Relaxed surfaces of N5Hf8In4 (R-3m)

Miller indices refer to the conventional cell with roughly a = 3.2 Å, c = 91.3 Å. A slab's termination, or an adsorbate's site, needn't be the most stable one. Unless it was free, the lattice is the bulk crystal's, which may come from another functional.

A (0001) slab (8 Hf, 4 In and 5 N atoms), relaxed in r2SCAN:
17
Lattice="3.2107 0 0 -1.6054 2.7806 0 0 0 42.6534" pbc="T T F"
In 0 0 7.465
Hf 1.605 0.927 9.935
N 0 1.854 11.285
Hf 0 0 12.564
N 1.605 0.927 13.831
Hf 0 1.854 15.159
In 0 0 17.606
Hf 0 1.854 20.072
N 1.605 0.927 21.327
Hf 0 0 22.582
In 0 1.854 25.047
Hf 0 0 27.495
N 1.605 0.927 28.822
Hf 0 1.854 30.09
N 0 0 31.369
Hf 1.605 0.927 32.718
In 0 1.854 35.189
